Relaxed structures: Sr4Fe3IrSi4

One point defect at a time was put into Sr4Fe3IrSi4: Fe vacancy (site 1 of 3); H interstitial. The perfect cell has 24 atoms. Its lattice was held, and the atoms relaxed.

Sr4Fe3IrSi4 (P-4m2), relaxed in r2SCAN:
{"group": "P-4m2", "cell": {"a": 4.068, "c": 17.493}, "sites": [["Fe", "1a", 0, 0, 0], ["Fe", "1b", 0.5, 0.5, 0], ["Fe", "1c", 0.5, 0.5, 0.5], ["Ir", "1d", 0, 0, 0.5], ["Si", "2g", 0, 0.5, 0.0552], ["Si", "2g", 0, 0.5, 0.5639], ["Sr", "2g", 0, 0.5, 0.3508], ["Sr", "2g", 0, 0.5, 0.8579]]}

A neutral Fe vacancy (site 1 of 3) in Sr4Fe3IrSi4 (P-4m2), 24-atom cell, relaxed in r2SCAN:
{"group": "I-42m", "cell": {"a": 5.754, "c": 34.987}, "sites": [["Fe", "2b", 0, 0, 0.5], ["Fe", "4c", 0, 0.5, 0], ["Fe", "4d", 0, 0.5, 0.25], ["Ir", "4e", 0, 0, 0.25], ["Si", "8i", 0.244, 0.244, 0.9745], ["Si", "8i", 0.25, 0.25, 0.718], ["Sr", "8i", 0.2482, 0.2482, 0.5707], ["Sr", "8i", 0.2498, 0.2498, 0.8246]]}

A neutral Fe vacancy (site 1 of 3) in Sr4Fe3IrSi4 (P-4m2), 24-atom cell, relaxed in PBEsol:
{"group": "I-42m", "cell": {"a": 5.714, "c": 33.68}, "sites": [["Fe", "2b", 0, 0, 0.5], ["Fe", "4c", 0, 0.5, 0], ["Fe", "4d", 0, 0.5, 0.25], ["Ir", "4e", 0, 0, 0.25], ["Si", "8i", 0.2408, 0.2408, 0.9732], ["Si", "8i", 0.2498, 0.2498, 0.7159], ["Sr", "8i", 0.2471, 0.2471, 0.572], ["Sr", "8i", 0.2496, 0.2496, 0.8264]]}
